Relaxed point defects in AlAsGa5Sb5 (Pmm2)

Each is one defect in a periodic cell, named by the atoms that it adds and removes. Nearby atoms may have rearranged, and its site needn't be the most stable one. Unless it was free, the lattice is the bulk crystal's, which may come from another functional.

One interstitial As atom (Al4As5Ga20Sb20, charge +3), loosely relaxed in r2SCAN+rVV10:
49
Lattice="-8.5326 0 6.0293 8.5326 0 6.0293 0 12.8052 0" pbc="T T T"
Ga -0.037 8.666 0.041
Ga 0.155 4.256 0.11
Al -0.026 12.794 0.236
As 2.127 0.04 1.512
Sb -2.15 4.229 1.529
Sb -2.162 8.666 1.535
As -2.144 12.784 1.531
Sb 2.258 4.216 1.597
Ga 2.134 10.83 2.941
Ga -2.13 1.955 2.96
Ga 2.114 1.986 3.007
Ga 2.12 6.448 2.966
Ga -2.124 6.477 2.956
Ga -2.131 10.84 3.039
Sb 4.273 2.05 4.546
Sb -4.255 2.063 4.517
Sb -0.023 2.071 4.53
Sb -4.248 6.409 4.497
Sb -0.007 6.424 4.499
Sb 4.276 6.444 4.511
Sb -4.294 10.774 4.506
Sb 0.034 10.779 4.502
Sb 4.245 10.774 4.511
Ga -4.279 4.248 5.94
Ga 0.004 4.262 5.945
Ga -4.284 8.591 5.936
Ga 0.039 8.602 5.946
Ga 4.279 8.622 6.013
Ga 4.13 4.254 6.073
Al -4.297 0 6.197
Al 0.012 -0.001 6.197
Al 4.268 12.791 6.253
Sb -2.126 8.746 7.426
As 2.118 0.016 7.541
Sb -2.132 4.225 7.502
Sb -6.375 8.613 7.51
Sb 2.124 8.59 7.521
As -2.144 12.745 7.479
Sb 2.034 4.205 7.589
Ga -2.158 1.899 8.916
Ga -2.133 6.582 8.854
Ga 2.144 1.985 9.011
Ga 2.153 6.41 9
Ga 2.141 10.817 8.973
Ga -2.135 10.845 9.052
Sb 0.023 10.793 10.532
Sb -0.017 2.047 10.554
As -2.022 4.369 10.556
Sb 0.012 6.475 10.567

One interstitial As atom (Al4As5Ga20Sb20, charge -1), loosely relaxed in r2SCAN+rVV10:
49
Lattice="-8.5326 0 6.0293 8.5326 0 6.0293 0 12.8052 0" pbc="T T T"
Al 0.067 12.78 0.181
Sb -2.049 4.25 1.483
Sb 2.146 4.315 1.533
Sb 2.114 8.489 1.536
Sb -2.067 8.558 1.479
As -2.055 12.794 1.505
Ga -2.074 2.025 2.902
Ga -2.113 10.77 2.915
Ga -2.105 6.405 3.004
Ga 2.137 6.401 3.05
Ga 2.162 2.205 3.22
Ga 2.101 10.598 3.221
Sb -4.189 2.05 4.446
Sb -4.283 6.414 4.466
Sb -4.221 10.777 4.465
Sb -0.047 2.062 4.592
Sb 4.356 2.078 4.601
Sb -0.001 6.403 4.557
Sb 4.271 6.403 4.562
Sb -0.087 10.723 4.61
Sb 4.315 10.74 4.583
Ga -4.305 4.241 5.931
Ga -4.329 8.58 5.946
Ga -0.029 4.245 6.037
Ga 4.298 8.563 6.038
Ga 4.31 4.255 6.055
Ga -0.046 8.543 6.061
Al -4.36 0.023 6.214
Al 4.305 -0.001 6.254
Al -0.051 12.804 6.258
As -6.423 1.274 7.064
As -6.41 11.531 7.063
As -2.226 0.007 7.534
As 2.129 -0.001 7.532
Sb -2.2 4.242 7.503
Sb 2.135 4.193 7.525
Sb -2.221 8.553 7.515
Sb 2.134 8.61 7.525
Ga -2.151 2.032 8.94
Ga -2.184 10.778 8.932
Ga 2.147 1.992 9.008
Ga -2.166 6.394 9.027
Ga 2.132 6.402 8.956
Ga 2.132 10.811 9.007
Sb -0.042 2.026 10.488
Sb 0.012 6.394 10.49
Sb -0.068 10.753 10.471
Ga 0.057 4.228 11.968
Ga 0.036 8.563 11.96

One interstitial As atom (Al4As5Ga20Sb20, charge -3), loosely relaxed in r2SCAN+rVV10:
49
Lattice="-8.5326 0 6.0293 8.5326 0 6.0293 0 12.8052 0" pbc="T T T"
Sb -2.051 4.29 1.65
Ga 2.121 10.85 2.687
Ga 2.345 1.987 2.865
Ga 2.179 6.383 2.949
Ga -2.044 1.979 3.022
Ga -2.046 6.508 3.017
Ga -2.157 10.845 3.051
Sb 4.263 11.071 4.312
Sb -4.275 6.385 4.418
Sb 0.131 10.671 4.383
Sb -4.258 2.029 4.494
Sb 0.222 2.028 4.454
Sb 0.083 6.466 4.529
Sb 4.244 6.469 4.611
Sb -4.281 10.78 4.613
Sb 4.348 2.588 4.887
Ga 4.242 8.832 5.823
Ga -4.283 4.235 5.921
Ga 0.051 4.236 5.913
Ga -4.249 8.508 5.912
Ga 0.023 8.612 6.03
Ga 8.463 8.608 6.043
Al 0.399 12.703 6.048
Al 8.2 12.7 6.072
Al 4.27 0.306 6.171
Al -4.384 0.05 6.285
Ga 4.193 4.546 6.462
As -1.763 12.568 7.008
As -6.794 12.757 7.229
Sb -2.12 4.203 7.413
Sb -6.366 8.541 7.444
Sb -6.421 4.196 7.455
Sb -2.169 8.501 7.507
Sb 2.181 8.656 7.517
Sb 6.309 8.678 7.533
As 2.272 0.007 7.588
As 6.28 12.796 7.577
Sb 1.962 4.306 7.724
Ga -2.041 1.785 8.507
As -4.179 0.737 8.561
Ga -2.114 10.849 8.739
Ga -2.191 6.313 9.034
Ga 2.159 10.819 9.047
Ga 2.043 1.985 9.087
Ga 2.017 6.528 9.083
Sb -0.102 10.675 10.424
Sb -0.261 1.992 10.46
Sb -0.095 6.436 10.612
Ga -0.077 4.179 11.964

One interstitial As atom (Al4As5Ga20Sb20, charge +2, atomic moments summing to 0.5 μB), loosely relaxed in r2SCAN+rVV10:
49
Lattice="-8.5326 0 6.0293 8.5326 0 6.0293 0 12.8052 0" pbc="T T T"
Al -0.037 0.018 0.209
Sb -2.102 8.669 1.485
Sb -2.146 4.226 1.552
Ga -2.169 1.925 2.965
Ga 2.058 1.932 2.969
Ga 2.158 6.409 2.974
Ga -2.099 6.51 2.951
Ga -2.129 10.826 3.012
Ga 2.147 10.814 2.952
Sb 4.177 1.953 4.517
Sb -4.292 2.074 4.514
Sb -0.052 2.072 4.52
Sb -4.214 6.424 4.494
Sb 0.02 6.42 4.491
Sb 4.309 6.404 4.525
Sb -4.288 10.768 4.496
Sb 0.029 10.781 4.496
Sb 4.272 10.753 4.494
As 6.406 4.286 4.811
Ga 0.03 8.602 5.944
Ga 4.045 4.135 6.047
Ga -4.241 4.259 5.953
Ga -0.039 4.262 5.955
Ga -4.247 8.596 5.952
Ga 4.312 8.599 5.99
Ga -8.485 8.69 6.028
Ga -8.33 4.396 6.056
Al -4.294 0 6.183
Al -0.013 0.005 6.192
Al 4.231 12.754 6.248
As 2.093 0.037 7.549
Sb -2.138 4.233 7.54
Sb -6.34 8.603 7.531
Sb 2.158 8.646 7.472
Sb -2.106 8.679 7.46
As -6.423 12.798 7.507
As -2.155 12.777 7.482
As 6.371 12.778 7.538
Sb -6.282 4.185 7.608
Sb 2 4.262 7.616
Ga -2.052 6.523 8.948
Ga -2.201 1.932 8.953
Ga 2.099 2.019 9.015
Ga 2.212 6.509 8.983
Ga -2.128 10.836 8.995
Ga 2.131 10.836 8.975
Sb 0.106 6.565 10.532
Sb 0.011 10.829 10.519
Sb -0.052 2.092 10.577

One interstitial As atom (Al4As5Ga20Sb20, charge -2, atomic moments summing to 0.5 μB), relaxed in r2SCAN+rVV10:
49
Lattice="-8.5326 0 6.0293 8.5326 0 6.0293 0 12.8052 0" pbc="T T T"
As -2.178 12.702 1.635
Ga 2.052 1.962 2.636
Ga 2.12 10.824 2.761
Ga 2.133 6.415 2.887
Ga -2.068 1.987 2.989
Ga -2.097 6.437 2.964
Ga -2.142 10.755 3.099
Sb -4.279 6.421 4.421
Sb 0.115 10.653 4.428
Sb 4.252 10.979 4.364
Sb -4.228 2.022 4.531
Sb 0.156 2.052 4.469
Sb 0.049 6.474 4.472
Sb 4.234 6.463 4.473
Sb -4.272 10.878 4.64
Sb 4.999 2.262 5.248
Ga 4.244 8.742 5.833
Ga -4.314 4.261 5.886
Ga 0.028 4.275 5.884
Ga -4.273 8.58 5.877
Ga 0.023 8.582 6.033
Ga 8.447 8.599 6.007
Al 0.287 12.713 6.043
Al 8.237 12.76 6.073
Ga 4.095 4.463 6.157
Al 4.274 0.032 6.347
Al -4.28 0.148 6.466
As -1.829 12.628 7.17
As -6.714 12.729 7.251
Sb -6.479 4.254 7.381
Sb -2.14 4.282 7.354
Sb -6.392 8.57 7.412
Sb 6.369 4.245 7.547
Sb -2.187 8.57 7.471
Sb 2.181 8.641 7.513
Sb 6.311 8.634 7.521
Sb 1.995 4.254 7.629
As 2.186 12.774 7.6
Ga -2.001 1.91 8.48
Ga -2.114 10.84 8.837
As -4.261 1.105 8.917
Ga -2.166 6.385 8.955
Ga 2.073 6.48 9.012
Ga 2.11 1.979 9.071
Ga 2.165 10.799 9.072
Sb -0.177 2.04 10.432
Sb -0.071 6.464 10.512
Sb -0.078 10.701 10.465
Ga -0.116 4.247 11.911

One interstitial Sb atom (Al4As4Ga20Sb21, charge +1), loosely relaxed in r2SCAN+rVV10:
49
Lattice="-8.5326 0 6.0293 8.5326 0 6.0293 0 12.8052 0" pbc="T T T"
Ga 0.037 4.449 0.157
Al 0.075 12.8 0.319
Sb -2.135 4.206 1.578
Sb 2.219 4.282 1.585
Sb -2.134 8.598 1.564
As 2.208 12.726 1.593
As -2.14 12.768 1.595
Ga 2.166 1.99 2.913
Ga -2.129 1.967 3.015
Ga -2.131 6.402 3.004
Ga 2.198 6.476 3.03
Ga 2.212 10.713 2.994
Ga -2.132 10.79 3.047
Sb -4.304 2.036 4.491
Sb 0.043 2.039 4.499
Sb -4.286 6.42 4.475
Sb 0.025 6.43 4.471
Sb -4.33 10.653 4.466
Sb 0.067 10.66 4.466
Sb 4.303 6.471 4.561
Sb 4.28 10.782 4.585
Sb 3.947 2.2 4.862
Ga -4.337 4.254 5.897
Ga 0.069 4.263 5.891
Ga -4.249 8.53 5.993
Ga -0.03 8.537 5.994
Ga 8.494 8.615 6.046
Ga 4.301 8.612 6.052
Al -4.387 12.714 6.066
Al 0.1 12.713 6.073
Ga 4.238 4.433 6.164
Al 4.169 12.794 6.362
As -2.147 12.454 7.101
Sb -2.129 4.323 7.331
Sb -2.142 8.543 7.548
Sb -6.371 8.581 7.496
Sb 2.099 8.565 7.496
Sb 2.058 4.273 7.594
As 2.036 12.72 7.629
Ga -2.127 1.866 8.087
Ga 2.103 1.995 8.938
Ga -2.123 6.358 9.05
Ga 2.053 10.7 9.023
Ga -2.143 10.801 9.002
Ga 2.089 6.455 9.054
Sb -2.109 1.023 10.444
Sb -0.014 6.469 10.585
Sb -0.023 10.781 10.602
Sb 0.352 2.223 10.908

One interstitial Sb atom (Al4As4Ga20Sb21, charge +3), relaxed in r2SCAN+rVV10:
49
Lattice="-8.5326 0 6.0293 8.5326 0 6.0293 0 12.8052 0" pbc="T T T"
Al -0.038 12.743 0.209
Sb -2.156 4.2 1.546
Ga -2.151 1.925 2.95
Ga 2.092 1.956 2.948
Ga 2.095 6.445 2.944
Ga -2.148 6.463 2.939
Ga 2.131 10.806 2.917
Ga -2.148 10.809 3.004
Sb -4.28 2.025 4.49
Sb -0.025 2.036 4.494
Sb 4.217 1.991 4.528
Sb -4.273 6.396 4.463
Sb -0.026 6.413 4.47
Sb 4.229 6.457 4.49
Sb -4.312 10.743 4.466
Sb 0.022 10.752 4.459
Sb 4.241 10.751 4.48
Ga -4.323 4.225 5.887
Ga 0.005 4.235 5.888
Ga -4.306 8.569 5.905
Ga 0.027 8.588 5.913
Ga 4.273 8.618 6
Ga 8.5 8.644 6.03
Ga -8.357 4.242 6.118
Ga 4.049 4.251 6.12
Al 4.267 12.742 6.239
Al -4.32 12.766 6.155
Al 0.014 12.772 6.154
Sb -2.157 4.207 7.401
Sb -2.141 8.73 7.38
As -2.154 12.677 7.413
As -6.416 0 7.506
Sb -6.388 8.601 7.482
Sb 2.111 8.582 7.481
Sb 6.377 8.641 7.529
As 2.11 12.788 7.504
As 6.383 12.761 7.539
Sb -6.274 4.206 7.616
Sb 1.962 4.195 7.615
Ga -2.163 1.818 8.835
Ga -2.132 6.588 8.82
Ga 2.122 10.79 8.94
Ga 2.136 1.94 8.974
Ga 2.128 6.432 8.983
Ga -2.147 10.807 9.019
Sb 0.005 1.977 10.537
Sb -2.139 4.228 10.494
Sb 0.016 6.475 10.548
Sb 0.006 10.761 10.499

One interstitial Sb atom (Al4As4Ga20Sb21, charge -1), loosely relaxed in r2SCAN+rVV10:
49
Lattice="-8.5326 0 6.0293 8.5326 0 6.0293 0 12.8052 0" pbc="T T T"
Al 0.064 12.793 0.158
Sb -2.085 4.28 1.481
As -1.034 12.59 2.386
Ga 2.004 2.071 2.754
Ga 2.03 10.791 2.828
Ga 2.123 6.395 2.931
Ga -2.104 6.481 2.895
Ga -2.099 2.057 2.985
Ga -2.111 10.589 3.096
Sb 4.097 2.117 4.299
Sb 4.154 10.666 4.346
Sb -4.269 2.036 4.439
Sb 4.271 6.39 4.443
Sb -4.184 6.407 4.507
Sb 0.004 6.428 4.473
Sb -4.302 10.762 4.492
Sb 0.051 2.165 4.55
Sb 0.067 10.613 4.619
Ga -4.217 4.205 5.933
Ga 4.333 4.211 5.909
Ga 4.218 8.558 5.912
Al 3.739 12.734 5.894
Ga 0.085 4.316 6.01
Ga -4.302 8.581 5.953
Al -0.074 0.001 6.13
Ga 0.066 8.476 6.079
Al -4.203 0.024 6.167
Sb 5.983 0.933 6.528
As -6.306 0.013 7.434
Sb -6.43 4.285 7.366
Sb -6.463 8.56 7.443
Sb 6.364 8.619 7.421
As -2.135 0.029 7.498
Sb -2.094 4.21 7.479
Sb 2.235 4.291 7.48
Sb -2.154 8.633 7.47
As 1.946 12.792 7.53
Sb 2.186 8.566 7.571
Ga 2.153 2.06 8.875
Ga -2.171 6.427 8.896
Ga -2.135 2.008 8.987
Ga -2.157 10.84 8.952
Ga 2.081 10.807 8.985
Ga 2.217 6.395 9.051
Sb -0.032 6.412 10.407
Sb 0.074 2.046 10.464
Sb -0.052 10.764 10.528
Ga -0.034 4.265 11.885
Ga -0.038 8.539 11.919

One interstitial Sb atom (Al4As4Ga20Sb21, charge -3), loosely relaxed in r2SCAN+rVV10:
49
Lattice="-8.5326 0 6.0293 8.5326 0 6.0293 0 12.8052 0" pbc="T T T"
Al 0.04 12.777 0.152
Sb -2.079 8.625 1.55
As -2.018 0.002 1.574
Sb -2.205 4.039 1.619
Ga 2.212 1.891 2.895
Ga 2.285 10.778 2.869
Ga -2.022 6.321 2.954
Ga -1.917 10.807 3.008
Ga -1.912 1.936 3.136
Sb 3.686 7.461 3.344
Ga 2.178 5.408 3.565
Sb 4.304 1.964 4.518
Sb -4.154 2.06 4.544
Sb -4.15 6.443 4.521
Sb -4.109 10.786 4.479
Sb 0.219 10.829 4.523
Sb 4.395 10.793 4.539
Sb 0.007 6.374 4.585
Sb 0.192 2.11 4.661
Ga 3.395 4.288 5.287
Sb 5.283 6.007 5.647
Ga 4.277 8.495 5.916
Ga 0.125 8.625 5.931
Ga 8.382 4.247 6.017
Ga -4.276 4.262 5.986
Ga -4.219 8.643 5.973
Al -4.206 0.003 6.186
Ga -0.105 4.301 6.204
Al 0.137 0.02 6.258
Al 4.372 0.004 6.277
Sb -6.458 8.667 7.335
Sb -6.47 4.051 7.406
Sb -2.005 8.568 7.445
Sb 2.213 8.562 7.531
As -6.346 12.748 7.466
As -2.066 12.791 7.497
Sb 2.144 4.15 7.584
As 2.241 12.771 7.615
Sb -2.261 4.189 7.656
Ga -2.062 10.779 8.918
Ga -2.104 1.929 9.014
Ga 2.262 6.371 9.026
Ga 2.246 10.749 9.029
Ga 2.209 1.967 9.064
Ga -2.318 6.404 9.113
Sb 0.048 6.359 10.429
Sb 0.045 10.759 10.485
Sb 0.029 2.045 10.556
Ga -0.077 8.547 11.888

One interstitial Sb atom (Al4As4Ga20Sb21, charge +2, atomic moments summing to 0.5 μB), loosely relaxed in r2SCAN+rVV10:
49
Lattice="-8.5326 0 6.0293 8.5326 0 6.0293 0 12.8052 0" pbc="T T T"
Al -0.053 12.765 0.2
Sb -2.173 4.186 1.573
Ga 2.066 1.9 2.936
Ga -2.125 6.48 2.929
Ga 2.145 10.786 2.915
Ga -2.173 1.905 2.973
Ga 2.118 6.425 2.951
Ga -2.151 10.795 2.986
Sb 0.023 10.745 4.445
Sb 4.171 1.946 4.51
Sb -4.31 2.044 4.497
Sb -0.037 2.041 4.496
Sb -4.246 6.402 4.461
Sb -0.011 6.401 4.467
Sb 4.243 6.419 4.501
Sb -4.314 10.733 4.456
Sb 4.266 10.753 4.459
Sb 6.422 4.155 4.679
Ga -4.284 4.239 5.917
Ga -0.045 4.236 5.915
Ga -4.28 8.57 5.918
Ga 0.016 8.581 5.907
Ga 4.284 8.608 5.956
Ga 3.976 4.171 6.086
Ga -8.296 4.372 6.074
Al -4.327 12.763 6.134
Al 0.003 12.767 6.14
Al 4.24 12.736 6.227
Sb 2.133 8.631 7.438
Sb -2.129 8.667 7.402
As -2.164 12.681 7.378
As 2.092 0.004 7.508
Sb -2.16 4.194 7.471
Sb -6.374 8.588 7.485
Sb 6.394 8.643 7.491
As -6.432 12.765 7.477
As 6.363 12.76 7.533
Sb -6.272 4.176 7.624
Sb 1.936 4.251 7.631
Ga -2.196 1.801 8.861
Ga -2.1 6.534 8.901
Ga 2.112 10.809 8.939
Ga 2.107 1.98 8.97
Ga 2.173 6.512 8.966
Ga -2.144 10.8 8.955
Sb -0.017 1.997 10.547
Sb 0.08 6.561 10.522
Sb -0.012 10.803 10.479
Ga 0.004 8.687 12.032

One interstitial Sb atom (Al4As4Ga20Sb21, charge -2, atomic moments summing to 0.5 μB), loosely relaxed in r2SCAN+rVV10:
49
Lattice="-8.5326 0 6.0293 8.5326 0 6.0293 0 12.8052 0" pbc="T T T"
Al 0.038 12.777 0.156
As -2.026 0.008 1.57
Sb -2.237 4.046 1.601
Sb -2.034 8.614 1.597
Ga 2.212 1.897 2.902
Ga 2.244 10.748 2.865
Ga -2.026 6.297 2.967
Ga -1.951 10.826 3.021
Ga -1.938 1.945 3.131
Sb 3.74 7.486 3.386
Ga 2.194 5.437 3.571
Sb -4.167 2.05 4.547
Sb 4.307 1.961 4.515
Sb -4.16 6.441 4.517
Sb -4.142 10.798 4.475
Sb 0.189 10.809 4.53
Sb 4.355 10.785 4.543
Sb 0.177 2.097 4.642
Sb 0.001 6.353 4.595
Ga 3.442 4.307 5.282
Sb 5.353 6.057 5.56
Ga 0.129 8.599 5.931
Ga -4.23 8.65 5.943
Ga 8.389 4.211 6.036
Ga -4.284 4.257 5.972
Ga 4.343 8.551 6.02
Al -4.219 0.002 6.201
Ga -0.088 4.269 6.193
Al 0.118 0.014 6.254
Al 4.356 0.002 6.285
Sb -6.444 8.613 7.336
Sb -6.463 4.067 7.416
Sb -2.027 8.62 7.423
Sb 2.203 8.556 7.544
As -6.359 12.742 7.484
As -2.076 12.795 7.505
Sb 2.16 4.148 7.566
Sb -2.255 4.177 7.628
As 2.22 12.77 7.608
Ga -2.078 10.796 8.947
Ga -2.1 1.935 9.022
Ga -2.211 6.444 8.993
Ga 2.249 6.353 9.02
Ga 2.219 10.756 9.026
Ga 2.214 1.967 9.055
Sb 0.05 6.336 10.458
Sb 0.032 10.751 10.499
Sb 0.039 2.039 10.551
Ga -0.071 8.54 11.892

One interstitial Al atom (Al5As4Ga20Sb20, charge +2, atomic moments summing to 0.5 μB), relaxed in r2SCAN+rVV10:
49
Lattice="-8.5326 0 6.0293 8.5326 0 6.0293 0 12.8052 0" pbc="T T T"
Al -0.02 12.776 0.199
Sb -2.132 4.209 1.509
As -2.136 12.778 1.517
Ga 2.136 10.809 2.936
Ga -2.13 1.96 2.956
Ga 2.116 1.976 2.962
Ga -2.128 6.438 2.955
Ga 2.12 6.429 2.963
Ga -2.132 10.807 2.998
Sb -4.256 2.04 4.511
Sb -0.006 2.048 4.513
Sb 4.263 2.033 4.519
Sb -4.254 6.398 4.489
Sb -0.005 6.404 4.494
Sb 4.266 6.429 4.495
Sb -4.288 10.747 4.489
Sb 0.024 10.75 4.489
Sb 4.253 10.756 4.498
Ga -4.286 4.232 5.94
Ga 0.013 4.237 5.946
Ga -4.28 8.57 5.941
Ga 0.029 8.576 5.944
Ga 4.282 8.597 5.999
Ga -8.423 4.249 6.056
Ga 4.156 4.252 6.058
Al -4.292 12.781 6.179
Al 0.02 12.786 6.179
Al 4.277 12.776 6.231
Sb -2.126 8.68 7.44
As -6.402 0.005 7.522
As 2.129 -0.001 7.527
Sb -2.138 4.205 7.485
Sb -6.383 8.596 7.501
Sb 2.128 8.583 7.502
Sb 6.397 8.624 7.533
As -2.137 12.723 7.466
Sb -6.322 4.211 7.579
Sb 2.052 4.2 7.582
Ga -2.134 1.881 8.906
Ga -2.127 6.52 8.905
Ga 2.149 1.968 8.998
Ga 2.147 6.419 9.001
Ga -2.132 10.806 9.022
Ga 2.133 10.795 8.964
Sb 0 2.032 10.547
Al -2.129 4.22 10.487
Sb 0.006 6.435 10.538
Sb 0.016 10.758 10.526
Ga -0.011 8.608 12.043

One interstitial Al atom (Al9As8Ga40Sb40, charge +3), relaxed in r2SCAN+rVV10:
97
Lattice="-8.5326 0 -12.0586 -8.5326 0 12.0586 -8.5326 12.8052 0" pbc="T T T"
Al -8.53 0.01 -11.895
Sb -10.668 4.176 -10.606
Sb -14.925 8.63 -10.607
Ga -10.669 1.98 -9.136
Ga -14.944 10.816 -9.102
Sb -12.791 2.036 -7.578
Sb -8.546 2.035 -7.579
Sb -12.887 6.4 -7.641
Sb -17.073 10.76 -7.561
Sb -12.79 10.769 -7.577
Ga -12.864 4.186 -6.098
Ga -8.465 4.181 -6.096
Al -10.686 6.414 -6.053
Ga -17.083 8.583 -6.109
Ga -12.861 8.618 -6.096
Al -12.806 -0.001 -5.868
Al -8.53 -0.001 -5.867
Al -4.274 0.002 -5.868
Sb -19.2 8.603 -4.555
As -6.402 0 -4.547
Sb -14.966 4.21 -4.541
Sb -10.664 4.161 -4.517
Sb -6.366 4.209 -4.538
Sb -14.967 8.596 -4.545
Sb -10.665 8.658 -4.507
As -19.201 12.787 -4.548
Ga -14.948 1.988 -3.089
Ga -6.386 1.986 -3.089
Ga -14.957 6.405 -3.089
Ga -19.202 10.795 -3.07
Ga -14.949 10.818 -3.091
Ga -10.67 6.409 -2.975
Ga -10.671 1.825 -2.944
Ga -10.671 10.992 -2.943
Sb -17.079 6.405 -1.561
Sb -17.068 2.056 -1.529
Sb -12.844 2.063 -1.513
Sb -8.494 2.061 -1.518
Sb -4.268 2.056 -1.528
Sb -12.85 6.403 -1.536
Sb -8.492 6.403 -1.535
Sb -21.334 10.75 -1.528
Sb -12.845 10.745 -1.513
Sb -8.495 10.746 -1.516
Sb -17.068 10.751 -1.53
Ga -12.79 4.245 -0.052
Ga -8.55 4.241 -0.056
Ga -17.067 4.251 -0.09
Ga -4.269 4.252 -0.091
Ga -21.332 8.555 -0.09
Ga -17.068 8.557 -0.089
Ga -12.786 8.562 -0.053
Ga -8.55 8.565 -0.056
Al -4.272 0.011 0.164
Al -21.336 12.795 0.163
Al -17.063 12.796 0.163
As -14.933 0 1.494
As -10.667 0.014 1.476
As -6.402 0.004 1.494
Sb -14.947 4.183 1.459
Sb -10.668 4.209 1.481
Sb -6.392 4.182 1.454
Sb -19.201 8.629 1.457
Sb -14.945 8.63 1.455
Sb -10.667 8.598 1.482
As -10.668 12.793 1.477
Ga -14.775 6.408 2.837
Ga -6.574 6.407 2.829
Ga -10.668 1.996 2.945
Ga -19.201 6.4 2.866
Ga -10.672 6.403 2.937
Ga -19.201 10.827 2.922
Ga -10.668 10.811 2.946
Ga -14.924 1.99 2.956
Ga -6.412 1.992 2.957
Ga -14.925 10.818 2.957
Sb -16.992 6.399 4.429
Sb -12.796 2.046 4.496
Sb -8.541 2.044 4.497
Sb -12.778 6.403 4.513
Sb -8.564 6.401 4.509
Sb -17.08 10.767 4.481
Sb -12.797 10.76 4.496
Ga -12.785 4.219 5.953
Ga -8.548 4.219 5.952
Ga -17.001 8.619 5.964
Ga -12.785 8.587 5.952
Al -8.529 0 6.192
As -10.668 0.026 7.51
As -6.402 0.001 7.512
Sb -10.667 4.21 7.504
Sb -14.899 8.597 7.519
Ga -10.668 2.018 8.987
Ga -14.92 6.403 8.97
Ga -10.67 6.406 8.963
Ga -14.921 10.82 8.97
Sb -12.795 6.403 10.495

Sb in place of one Ga atom (Al8As8Ga39Sb41, charge +2), relaxed in r2SCAN+rVV10:
96
Lattice="-8.5326 0 -12.0586 -8.5326 0 12.0586 -8.5326 12.8052 0" pbc="T T T"
Al -17.067 12.803 -11.89
Sb -10.691 4.185 -10.583
Sb -14.931 8.603 -10.579
Ga -10.682 1.985 -9.1
Ga -14.932 10.801 -9.097
Sb -12.819 6.402 -7.561
Sb -8.552 2.04 -7.55
Sb -12.804 2.054 -7.546
Sb -17.06 10.751 -7.546
Sb -12.804 10.751 -7.546
Ga -12.802 4.234 -6.09
Ga -17.059 8.571 -6.09
Ga -12.802 8.57 -6.091
Ga -8.53 4.177 -6.049
Al -12.798 0.009 -5.853
Al -17.064 12.796 -5.853
Al -12.798 12.796 -5.853
As -10.665 0 -4.529
Sb -14.931 4.203 -4.55
Sb -10.681 4.201 -4.538
Sb -6.398 4.209 -4.533
Sb -19.182 8.604 -4.541
Sb -14.931 8.602 -4.55
Sb -10.681 8.605 -4.538
As -14.932 12.804 -4.531
Ga -14.933 1.997 -3.076
Ga -10.658 1.988 -3.068
Ga -6.399 1.986 -3.071
Ga -14.93 6.403 -3.092
Ga -10.649 6.403 -3.079
Ga -19.207 10.816 -3.07
Ga -14.933 10.807 -3.076
Ga -10.659 10.817 -3.066
Sb -17.067 6.402 -1.568
Sb -12.796 6.403 -1.565
Sb -17.065 2.046 -1.524
Sb -12.802 2.044 -1.523
Sb -8.528 2.049 -1.523
Sb -4.271 2.049 -1.522
Sb -8.533 6.402 -1.539
Sb -21.336 10.756 -1.523
Sb -17.066 10.759 -1.524
Sb -12.802 10.761 -1.522
Sb -8.528 10.756 -1.523
Ga -17.138 4.25 -0.098
Ga -12.724 4.249 -0.097
Ga -8.513 4.234 -0.076
Ga -4.283 4.235 -0.076
Ga -21.349 8.57 -0.076
Ga -17.139 8.555 -0.098
Ga -12.725 8.557 -0.097
Ga -8.514 8.57 -0.075
Al -8.535 0.002 0.168
Al -4.263 0.003 0.171
Al -21.328 12.803 0.17
Sb -14.932 4.06 1.372
Sb -14.933 8.745 1.372
As -10.665 0 1.496
As -6.4 0.01 1.495
As -2.133 0 1.497
Sb -10.638 4.185 1.476
Sb -6.398 4.202 1.479
Sb -19.224 8.62 1.476
Sb -10.639 8.62 1.476
As -23.465 12.795 1.495
Ga -19.276 6.403 2.885
Ga -10.59 6.402 2.885
Ga -6.401 6.402 2.933
Ga -14.932 1.93 3.016
Ga -10.649 1.985 2.96
Ga -6.399 2.003 2.961
Sb -14.935 6.402 2.975
Ga -19.215 10.821 2.959
Ga -10.649 10.82 2.96
Ga -14.933 10.875 3.016
Sb -12.78 2.04 4.508
Sb -8.527 2.055 4.513
Sb -8.515 6.403 4.499
Sb -17.085 10.766 4.509
Sb -12.78 10.765 4.508
Sb -17.248 6.403 4.589
Sb -12.619 6.402 4.586
Ga -12.8 4.177 6.008
Ga -8.527 4.235 5.969
Ga -17.062 8.629 6.01
Ga -12.801 8.628 6.007
Al -8.532 0.01 6.206
As -10.665 -0.001 7.53
As -6.399 0.001 7.528
Sb -10.649 4.2 7.518
Sb -14.93 8.596 7.525
Ga -10.675 1.989 8.99
Ga -14.932 6.402 8.998
Ga -10.682 6.402 8.977
Ga -14.932 10.819 8.987
Sb -12.798 6.403 10.518
